Relaxed structures from a DFT study of the aqueous equilibrium [Ta(O2)2(OH)2(H2O)]⁻ ⇌ [Ta(O2)2(OH)3]²⁻ + H⁺; ligand, in any protonation state: peroxide

They can include metastable forms and fragments. Learned potentials proposed many of the starting structures.

A dissolved species (6 H, 8 O and 1 Ta atoms, charge -1, singlet), relaxed in B3LYP-D4 in a continuum of water:
15
pbc="F F F"
Ta 0.296 -0.017 -0.712
O -2.457 -1.081 -0.041
O -1.746 -0.005 -0.695
O 0.509 -1.572 -1.929
O 0.6 -0.289 -2.661
O 0.017 -1.563 0.626
O 2.159 0.181 -0.098
O -0.079 1.173 1.278
O 0.146 1.885 -1.341
H -1.693 -1.567 0.375
H 0.081 -1.316 1.56
H 2.525 -0.379 0.601
H -0.934 0.985 1.699
H 0.593 1.045 1.968
H -0.016 2.521 -0.628

A dissolved species (2 H, 6 O and 1 Ta atoms, charge -1, singlet), relaxed in B3LYP-D4 in a continuum of water:
9
pbc="F F F"
Ta -0.124 -0.067 -0.037
O 0.51 -1.687 -1.001
O -0.684 -1.051 -1.65
O -1.75 -0.118 1.066
O -1.864 0.97 0.037
O 0.853 1.474 -0.682
O 1.026 -0.541 1.487
H 0.463 2.361 -0.722
H 1.571 -1.341 1.503

A dissolved species (4 H, 7 O and 1 Ta atoms, charge -1, singlet), relaxed in B3LYP-D4 in a continuum of water:
12
pbc="F F F"
Ta -0.276 0.282 0.494
O -2.263 -0.158 0.438
O -1.85 0.685 1.604
O 1.676 0.874 0.607
O 0.805 1.413 1.695
O -0.565 1.619 -0.948
O 0.123 -0.964 -1.358
O 0.171 -1.463 1.307
H 0.189 1.976 -1.438
H 0.685 -1.754 -1.294
H 0.379 -0.496 -2.17
H 0.926 -2.015 1.064

A dissolved species (6 H, 8 O and 1 Ta atoms, charge -1, singlet), relaxed in B3LYP-D4 in a continuum of water:
15
pbc="F F F"
Ta 0.348 -0.177 -0.614
O -2.424 -1.254 -0.056
O -1.699 -0.201 -0.741
O 0.716 -1.843 -1.626
O 0.775 -0.651 -2.501
O 0.029 -1.571 0.857
O 2.16 0.166 0.101
O -0.186 1.214 1.206
O 0.158 1.636 -1.46
H -1.689 -1.675 0.461
H -0.016 -1.224 1.76
H 2.588 1.016 -0.078
H -1.081 1.079 1.56
H 0.415 1.153 1.967
H -0.094 2.333 -0.836

A dissolved species (6 H, 8 O and 1 Ta atoms, charge -1, singlet), relaxed in B3LYP-D4 in a continuum of water:
15
pbc="F F F"
Ta 0.613 -0.091 0.389
O 1.623 1.658 0.387
O 0.838 1.492 1.625
O 2.204 -0.875 1.305
O 1.395 -1.93 0.647
O -1.029 1.332 -0.473
O -0.898 -0.529 1.667
O 1.178 -0.104 -1.559
O -0.85 -1.514 -0.742
H -1.931 1.097 -0.2
H -1.047 1.354 -1.445
H -1.069 0.151 2.333
H 1.63 0.7 -1.853
H -1.755 -1.454 -0.394
H -0.904 -1.29 -1.686

A dissolved species (6 H, 8 O and 1 Ta atoms, charge -1, singlet), relaxed in B3LYP-D4 in a continuum of water:
15
pbc="F F F"
Ta -0.261 -0.586 -0.03
O -0.788 -2.031 1.285
O -0.609 -2.54 -0.1
O -1.74 -0.084 -1.32
O -2.107 0.229 0.08
O 0.24 1.653 -0.5
O 1.636 -0.515 0.635
O 0.729 -0.911 -1.79
O -0.321 0.501 2.023
H -0.218 1.951 -1.304
H 1.185 1.799 -0.669
H 2.303 -0.643 -0.054
H 0.155 -0.881 -2.568
H 0.583 0.703 2.317
H -0.787 1.354 1.995

A dissolved species (4 H, 7 O and 1 Ta atoms, charge -1, singlet), relaxed in B3LYP-D4 in a continuum of water:
12
pbc="F F F"
Ta 0.175 0.445 -0.196
O -0.382 2.34 -0.153
O -1.296 1.501 -0.994
O -1.578 -1.997 -0.699
O -0.423 -1.269 -1.187
O 1.549 0.37 -1.566
O -0.906 -0.374 1.257
O 1.604 0.748 1.153
H 2.008 -0.399 -1.932
H -0.479 -0.745 2.043
H -1.635 -1.655 0.227
H 1.363 1.035 2.046

A dissolved species (6 H, 8 O and 1 Ta atoms, charge -1, singlet), relaxed in B3LYP-D4 in a continuum of water:
15
pbc="F F F"
Ta -0.078 -0.316 -0.176
O 2.398 -1.168 1.384
O 1.798 -1.111 0.07
O -2.323 1.456 -1.225
O -2.023 0.198 -0.579
O 0.183 0.271 1.728
O 0.278 1.596 -0.679
O -1.004 -1.912 0.478
O 0.321 -0.837 -2.02
H 1.736 -0.668 1.92
H -1.432 1.882 -1.241
H 0.548 1.142 1.941
H 0.305 2.294 -0.008
H -1.899 -1.955 0.844
H 1.194 -0.871 -2.437

A dissolved species (2 H, 6 O and 1 Ta atoms, charge -1, singlet), relaxed in B3LYP-D4 in a continuum of water:
9
pbc="F F F"
Ta -0.109 0.239 -0.421
O -1.208 0.833 -1.974
O -1.241 1.836 -0.86
O -0.246 0.883 1.496
O 0.533 -0.331 1.766
O 1.573 0.515 -0.924
O -0.683 -1.638 -0.617
H -0.043 -2.346 -0.447
H 1.425 0.008 1.981

A dissolved species (6 H, 8 O and 1 Ta atoms, charge -1, singlet), relaxed in B3LYP-D4 in a continuum of water:
15
pbc="F F F"
Ta -0.186 0.418 0.661
O 1.469 -1.203 -0.082
O 1.335 -1.526 -1.48
O -0.056 1.08 2.546
O 0.935 0.014 2.274
O -0.704 -0.011 -1.324
O -1.705 1.701 0.687
O -1.194 -1.26 0.965
O 1.149 1.628 -0.134
H 1.268 -2.05 0.361
H 0.482 -0.999 -1.672
H -0.626 0.738 -1.932
H -2.17 1.733 -0.163
H -1.645 -1.704 0.234
H 1.647 1.439 -0.942

A dissolved species (4 H, 7 O and 1 Ta atoms, charge -1, singlet), relaxed in B3LYP-D4 in a continuum of water:
12
pbc="F F F"
Ta 0.51 0.067 0.057
O -2.382 0.221 -0.943
O -1.002 0.082 -1.334
O 1.538 1.602 -0.664
O 1.705 0.376 -1.522
O 1.682 -0.042 1.627
O 0.5 -1.902 -0.091
O -0.898 0.847 1.194
H -2.726 0.826 -1.623
H -1.753 0.981 0.743
H 1.279 -2.408 0.186
H 1.546 -0.649 2.369

A dissolved species (6 H, 8 O and 1 Ta atoms, charge -1, singlet), relaxed in B3LYP-D4 in a continuum of water:
15
pbc="F F F"
Ta 0.306 0.275 0.369
O -0.87 -0.95 -0.843
O -1.848 -1.842 -0.259
O 1.145 1.106 1.967
O 1.619 1.758 0.727
O -1.155 1.628 0.221
O 1.838 -0.919 -0.094
O 0.727 1.013 -1.774
O -0.545 -0.899 1.739
H -1.958 1.418 -0.275
H 1.671 -1.75 -0.559
H 1.174 0.36 -2.338
H -0.064 1.295 -2.264
H -1.632 -1.76 0.703
H -0.409 -0.734 2.682

A dissolved species (2 H, 6 O and 1 Ta atoms, charge -1, singlet), relaxed in B3LYP-D4 in a continuum of water:
9
pbc="F F F"
Ta 0.205 -0.503 -0.116
O 0.821 -1.911 1.174
O 1.891 -1.521 0.199
O -1.681 0.835 0.216
O -1.304 -0.188 1.202
O 1.196 1.15 -0.547
O -0.521 -1.266 -1.547
H -1.457 1.676 0.661
H 0.849 1.73 -1.243

A dissolved species (6 H, 8 O and 1 Ta atoms, charge -1, singlet), relaxed in B3LYP-D4 in a continuum of water:
15
pbc="F F F"
Ta 0.256 0.299 0.396
O -0.682 -1.128 -0.826
O -1.979 -1.619 -0.397
O 0.801 1.364 1.985
O 1.497 1.835 0.767
O -1.201 1.519 -0.174
O 1.816 -0.936 0.314
O 1.037 0.819 -1.723
O -0.808 -0.716 1.75
H -1.84 1.276 -0.858
H 1.713 -1.819 -0.067
H 1.816 0.291 -1.967
H 0.384 0.664 -2.426
H -0.894 -0.364 2.647
H -1.918 -1.486 0.58

A dissolved species (4 H, 7 O and 1 Ta atoms, charge -1, singlet), relaxed in B3LYP-D4 in a continuum of water:
12
pbc="F F F"
Ta -0.412 -0.016 0.311
O 1.091 -0.895 1.319
O 0.49 0.249 2.07
O -1.246 1.799 0.402
O -1.31 1.241 -0.983
O -1.924 -1.029 0.969
O -0.04 -1.189 -1.263
O 1.421 1.236 -0.439
H -2.257 -1.806 0.494
H 0.587 -1.913 -1.123
H 1.332 1.562 -1.349
H 2.267 0.761 -0.409

A dissolved species with 12 outer waters (28 H, 19 O and 1 Ta atoms, charge -1, singlet), relaxed in B3LYP-D4 in a continuum of water:
48
pbc="F F F"
Ta -0.943 -0.687 0.385
O 0.676 -1.681 1.101
O -0.028 -0.885 2.147
O -2.047 0.846 1.073
O -2.214 0.682 -0.396
O -2.272 -2.068 0.722
O -0.619 -1.331 -1.487
O 0.594 0.859 -0.081
H -2.663 -2.503 -0.07
H 0.251 -1.749 -1.695
H 0.324 1.582 -0.707
H 1.484 0.546 -0.391
O -1.139 0.63 -3.312
H -0.936 -0.113 -2.684
H -0.64 0.425 -4.116
O -1.134 3.447 0.782
H -0.905 3.368 -0.165
H -1.473 2.548 1.003
O -3.036 -2.709 -1.92
H -3.638 -1.931 -1.869
H -2.143 -2.302 -1.982
O 1.797 0.995 3.136
H 1.632 1.873 2.719
H 1.076 0.415 2.805
O 3.015 -0.044 -0.855
H 3.673 0.575 -1.205
H 3.313 -0.296 0.057
O 1.907 -2.296 -2.008
H 2.404 -1.506 -1.693
H 2.118 -2.37 -2.951
O 4.906 -2.624 3.025
H 5.711 -2.665 2.489
H 4.313 -2.001 2.539
O -0.224 2.724 -1.848
H -0.566 2.039 -2.482
H 0.499 3.177 -2.307
O 1.324 3.506 2.021
H 0.444 3.499 1.562
H 1.968 3.67 1.315
O 3.227 -0.893 1.688
H 2.949 -0.124 2.24
H 2.357 -1.314 1.474
O -4.518 -0.388 -1.414
H -4.747 0.179 -2.165
H -3.738 0.051 -0.992
O -4.375 -1.283 2.366
H -4.34 -0.315 2.352
H -3.623 -1.557 1.791

A dissolved species with 12 outer waters (28 H, 19 O and 1 Ta atoms, charge -1, singlet), relaxed in B3LYP-D4 in a continuum of water:
48
pbc="F F F"
Ta -0.66 -0.612 0.708
O 0.855 -1.463 1.725
O 0.238 -0.325 2.468
O -1.656 1.162 0.873
O -1.76 0.595 -0.494
O -2.103 -1.72 1.279
O -0.192 -1.767 -0.891
O 0.965 0.683 -0.126
H -2.769 -2.136 0.66
H 0.766 -1.993 -0.949
H 0.826 1.079 -1.026
H 1.909 0.409 -0.047
O 0.349 1.766 -2.506
H 1.077 1.954 -3.117
H -0.122 0.981 -2.883
O -4.26 0.87 1.727
H -4.378 -0.089 1.797
H -3.318 0.975 1.452
O -3.751 -2.795 -0.55
H -3.792 -2.023 -1.164
H -3.045 -3.364 -0.939
O -3.617 -0.51 -2.154
H -2.849 -0.654 -2.745
H -3.2 -0.003 -1.423
O 3.511 1.551 5.164
H 4.297 0.987 5.188
H 3.148 1.436 4.252
O 1.807 3.659 1.437
H 1.02 3.589 0.839
H 2.528 3.962 0.864
O -0.46 3.45 -0.147
H -0.209 3.075 -1.012
H -0.905 2.694 0.303
O -1.482 -4.073 -1.476
H -1.433 -4.173 -2.438
H -0.977 -3.24 -1.278
O 2.483 1.257 2.63
H 2.242 2.12 2.21
H 1.644 0.735 2.625
O 2.534 -2.322 -0.912
H 2.935 -1.569 -0.429
H 2.942 -2.299 -1.791
O -0.95 -0.581 -3.201
H -0.644 -1.066 -2.386
H -0.603 -1.088 -3.951
O 3.528 -0.035 0.462
H 3.31 0.412 1.322
H 4.221 0.502 0.051

A dissolved species (3 H, 7 O and 1 Ta atoms, charge -2, singlet), relaxed in B3LYP-D4 in a continuum of water:
11
pbc="F F F"
Ta 0.169 -0.233 -0.146
O -0.77 -1.894 -0.759
O -1.669 -1.097 0.133
O 1.724 -0.719 -1.308
O 1.95 0.619 -0.675
O -0.231 1.246 1.232
O -0.68 0.963 -1.541
O 0.937 -1.155 1.462
H -1.646 0.984 -1.578
H -0.657 2.024 0.846
H 0.872 -0.737 2.332

A dissolved species (1 H, 6 O and 1 Ta atoms, charge -2, singlet), relaxed in B3LYP-D4 in a continuum of water:
8
pbc="F F F"
Ta 0.091 -0.254 0.141
O 0.538 1.558 0.942
O 0.281 0.531 2
O -1.205 -1.601 0.918
O -1.46 -1.381 -0.539
O -0.206 0.746 -1.608
O 1.622 -1.14 -0.147
H 0.339 1.541 -1.707

A dissolved species (5 H, 8 O and 1 Ta atoms, charge -2, singlet), relaxed in B3LYP-D4 in a continuum of water:
14
pbc="F F F"
Ta 0.246 0.235 0.479
O 0.409 -0.207 -2.508
O 1.288 -0.049 -1.359
O 0.798 1.68 1.782
O 1.662 1.677 0.582
O 1.545 -1.03 1.369
O -1.263 0.137 1.835
O -0.756 -1.433 -0.176
O -0.882 1.401 -0.769
H -0.293 0.451 -2.283
H 1.456 -1.969 1.156
H -1.881 -0.573 1.611
H -0.487 -1.681 -1.073
H -1.841 1.36 -0.644

A dissolved species (5 H, 8 O and 1 Ta atoms, charge -2, singlet), relaxed in B3LYP-D4 in a continuum of water:
14
pbc="F F F"
Ta -0.339 0.487 -0.153
O -0.839 -0.438 1.669
O -0.02 -1.548 2.128
O -1.929 1.522 0.528
O -1.544 1.961 -0.83
O -1.378 -0.996 -1.054
O 0.503 0.857 -1.974
O 0.899 1.76 0.811
O 1.27 -0.849 0.046
H -1.768 -1.657 -0.464
H 1.266 0.293 -2.161
H 1.853 1.644 0.705
H 0.686 -1.54 1.417
H 1.343 -1.498 -0.668

A dissolved species (5 H, 8 O and 1 Ta atoms, charge -2, singlet), relaxed in B3LYP-D4 in a continuum of water:
14
pbc="F F F"
Ta -0.36 0.358 -0.216
O -0.805 -0.26 1.73
O -0.011 -1.321 2.325
O -1.939 1.494 0.334
O -1.501 1.809 -1.039
O -1.492 -1.159 -0.923
O 0.502 0.515 -2.053
O 0.965 1.669 0.577
O 1.129 -1.114 0.063
H -1.995 -1.675 -0.278
H 1.216 -0.127 -2.171
H 1.627 2.04 -0.022
H 2.026 -0.753 0.098
H 0.64 -1.478 1.576

A dissolved species (3 H, 7 O and 1 Ta atoms, charge -2, singlet), relaxed in B3LYP-D4 in a continuum of water:
11
pbc="F F F"
Ta 0.546 -0.073 0.335
O -1.989 0.348 -1.343
O -0.653 0.886 -1.095
O 0.757 0.853 2.11
O -0.191 -0.292 2.196
O 1.895 -1.224 0.043
O -0.905 -1.545 -0.043
O 1.697 1.477 -0.373
H -1.877 -0.552 -0.917
H -0.577 -2.23 -0.643
H 1.298 2.353 -0.27

A dissolved species (3 H, 7 O and 1 Ta atoms, charge -2, singlet), relaxed in B3LYP-D4 in a continuum of water:
11
pbc="F F F"
Ta 0.103 0.291 -0.079
O 1.125 1.303 -1.477
O 1.077 -0.15 -1.827
O -0.122 1.926 1.044
O -0.839 0.775 1.675
O -1.608 0.654 -1.11
O -0.459 -1.652 0.06
O 1.783 -0.156 0.971
H -2.299 -0.021 -1.077
H -0.87 -1.904 0.9
H 2.11 -1.064 0.921

A dissolved species (5 H, 8 O and 1 Ta atoms, charge -2, singlet), relaxed in B3LYP-D4 in a continuum of water:
14
pbc="F F F"
Ta 0.106 0.162 0.308
O -1.244 1.481 1.045
O -0.593 0.711 2.124
O -2.5 -0.908 -0.83
O -1.405 -1.258 0.061
O -0.724 0.919 -1.442
O 0.96 -1.33 1.394
O 1.525 1.584 0.512
O 1.318 -0.683 -1.116
H -2.094 -0.134 -1.308
H 0.67 -1.353 2.317
H 1.959 -1.306 -0.744
H -0.244 0.588 -2.215
H 2.266 1.527 -0.106

A dissolved species (3 H, 7 O and 1 Ta atoms, charge -2, singlet), relaxed in B3LYP-D4 in a continuum of water:
11
pbc="F F F"
Ta 0.391 0.288 -0.303
O -0.502 -0.449 1.581
O -1.886 -0.908 1.434
O -0.97 1.789 -0.261
O -1.566 0.542 -0.847
O 1.376 0.791 -1.73
O 0.361 -1.668 -0.755
O 1.708 0.795 1.116
H -2.152 -0.442 0.606
H 0.692 -1.891 -1.636
H 2.548 1.153 0.795

A dissolved species with 12 outer waters (27 H, 19 O and 1 Ta atoms, charge -2, singlet), relaxed in B3LYP-D4 in a continuum of water:
47
pbc="F F F"
Ta 0.343 -0.615 -0.49
O -0.287 -2.191 -1.56
O -1.454 -1.381 -1.13
O 2.226 -1.146 -0.822
O 2.202 0.147 -0.083
O -0.557 1.007 0.453
O 0.285 0.584 -2.162
O 0.162 -1.559 1.226
H -0.569 0.659 -2.615
H -0.221 1.859 0.125
H -0.623 -1.54 1.828
O 3.634 -0.576 2.129
H 3.105 -0.247 1.362
H 3.178 -1.412 2.377
O -3.184 1.306 -0.057
H -3.504 2.095 0.404
H -2.212 1.237 0.158
O -2.934 0.271 -2.691
H -2.358 -0.421 -2.283
H -3.115 0.854 -1.924
O -1.195 1.207 3.05
H -1.875 1.895 3.103
H -0.929 1.179 2.089
O 0.709 3.121 -1.277
H 0.212 3.768 -1.798
H 0.544 2.245 -1.716
O 2.121 -2.885 2.536
H 1.366 -2.448 2.061
H 1.803 -3.016 3.442
O -5.167 -1.386 -1.95
H -4.811 -1.516 -1.048
H -4.488 -0.809 -2.36
O -3.637 -1.376 0.536
H -3.634 -0.396 0.435
H -2.853 -1.637 0.002
O 6.05 -1.221 1.008
H 6.716 -1.072 1.694
H 5.188 -0.991 1.44
O 2.532 0.941 -3.718
H 1.686 0.745 -3.25
H 3.029 1.436 -3.036
O -2.046 -1.414 2.863
H -1.869 -0.458 3.033
H -2.704 -1.42 2.132
O 3.426 2.279 -1.31
H 2.62 2.833 -1.342
H 3.091 1.464 -0.867

A dissolved species with 12 outer waters (27 H, 19 O and 1 Ta atoms, charge -2, singlet), relaxed in B3LYP-D4 in a continuum of water:
47
pbc="F F F"
Ta -0.515 -0.169 -0.244
O -1.45 -1.861 -0.85
O -2.263 -1.179 0.188
O 1.037 -0.575 -1.443
O 1.19 0.776 -0.837
O -0.923 1.322 1.113
O -1.561 0.911 -1.58
O 0.37 -1.08 1.297
H -2.195 0.408 -2.132
H -1.514 2.018 0.792
H -0.026 -1.074 2.18
O 0.674 0.321 4.682
H 0.586 0.683 5.576
H -0.256 0.25 4.339
O -2.463 -2.283 2.631
H -3.39 -2.542 2.736
H -2.384 -1.981 1.687
O -2.993 -1.109 -3.049
H -2.486 -1.547 -2.331
H -2.393 -1.15 -3.83
O -1.784 0.273 3.522
H -2.08 -0.638 3.294
H -1.534 0.675 2.654
O -0.367 2.577 -3.323
H -0.845 2.019 -2.65
H -1.058 2.895 -3.922
O 1.183 2.202 2.661
H 1.107 1.59 3.428
H 0.423 1.942 2.084
O 0.889 0.202 -4.092
H 0.501 1.096 -3.948
H 0.967 -0.156 -3.176
O 4.832 3.412 0.155
H 5.682 3.216 0.576
H 4.235 2.678 0.446
O 3.157 1.393 0.944
H 2.526 1.718 1.637
H 2.547 1.12 0.216
O -1.185 -1.206 -5.162
H -0.416 -0.684 -4.809
H -1.474 -0.724 -5.951
O 3.09 -1.347 1.699
H 2.114 -1.349 1.556
H 3.32 -0.416 1.496
O -0.625 -4.296 0.115
H -1.322 -4.911 -0.156
H -0.927 -3.418 -0.219

A dissolved species with 12 outer waters (29 H, 20 O and 1 Ta atoms, charge -2, singlet), relaxed in B3LYP-D4 in a continuum of water:
50
pbc="F F F"
Ta 0.343 0.289 -0.802
O 0.145 -0.447 1.186
O 1.245 -1.238 1.703
O -1.384 1.047 -0.117
O -1.08 1.54 -1.475
O -0.503 -1.382 -1.508
O 1.079 0.687 -2.663
O 1.532 1.725 -0.031
O 2.093 -0.892 -0.647
H -1.426 -1.589 -1.228
H 1.936 0.277 -2.842
H 2.469 1.73 -0.299
H 1.835 -1.271 0.88
H 2.102 -1.692 -1.193
O 1.906 0.313 3.864
H 1.758 -0.288 3.095
H 2.85 0.229 4.069
O -1.99 -1.937 1.914
H -1.25 -1.326 1.655
H -1.521 -2.779 2.061
O 4.179 0.796 -0.856
H 4.748 0.676 -0.081
H 3.498 0.075 -0.788
O -3.229 4.369 -1.782
H -2.599 4.675 -1.087
H -3.914 5.054 -1.808
O -1.303 3.006 1.805
H -0.385 2.923 2.159
H -1.351 2.299 1.117
O 0.317 -3.928 -0.995
H 0.104 -2.981 -1.2
H 0.362 -3.957 -0.013
O -2.25 -4.801 -1.406
H -2.449 -5.483 -0.746
H -1.294 -4.576 -1.262
O -1.407 5.153 0.152
H -1.719 5.912 0.667
H -1.356 4.402 0.803
O -0.173 1.885 -4.724
H 0.31 1.43 -3.982
H 0.337 1.668 -5.518
O 0.246 -3.786 1.807
H 0.76 -4.362 2.392
H 0.673 -2.896 1.863
O 1.361 2.693 2.481
H 1.548 1.909 3.043
H 1.474 2.35 1.555
O -3.022 -2.21 -0.641
H -2.744 -2.145 0.304
H -2.86 -3.149 -0.884

A dissolved species with 12 outer waters (29 H, 20 O and 1 Ta atoms, charge -2, singlet), relaxed in B3LYP-D4 in a continuum of water:
50
pbc="F F F"
Ta 0.439 0.341 0.078
O 0.039 -0.473 1.979
O 0.878 -1.555 2.449
O -1.366 1.092 0.591
O -0.974 1.526 -0.758
O -0.305 -1.359 -0.702
O 1.304 0.706 -1.746
O 1.35 1.922 0.93
O 2.21 -0.676 0.464
H -0.655 -2.022 -0.073
H 2.212 0.377 -1.814
H 2.302 1.866 1.133
H 1.63 -1.476 1.787
H 2.553 -1.272 -0.239
O -1.064 0.829 4.036
H -0.63 0.53 4.849
H -0.651 0.288 3.308
O 0.048 3.166 2.96
H -0.367 2.406 3.428
H 0.554 2.735 2.222
O 1.136 3.293 -2.587
H 0.496 3.694 -1.982
H 1.204 2.355 -2.276
O 3.178 -2.343 -1.579
H 3.521 -3.177 -1.225
H 2.338 -2.587 -2.04
O 0.711 -2.703 -2.734
H 0.267 -2.232 -1.967
H 0.292 -3.575 -2.789
O -3.786 -1.792 -1.559
H -4.75 -1.858 -1.627
H -3.61 -1.552 -0.613
O -2.815 0.632 -2.629
H -3.16 -0.226 -2.3
H -2.152 0.908 -1.956
O -1.165 -3.067 1.411
H -1.097 -4.032 1.388
H -0.367 -2.741 1.89
O -1.938 4.468 1.588
H -1.226 4.012 2.105
H -1.989 5.355 1.971
O 4.063 1.023 1.37
H 4.618 1.296 0.625
H 3.466 0.313 1.001
O -3.136 -1.049 0.986
H -2.526 -1.773 1.236
H -2.541 -0.284 0.804
O 0.387 -0.268 -4.161
H 0.414 -1.212 -3.91
H 0.659 0.172 -3.321
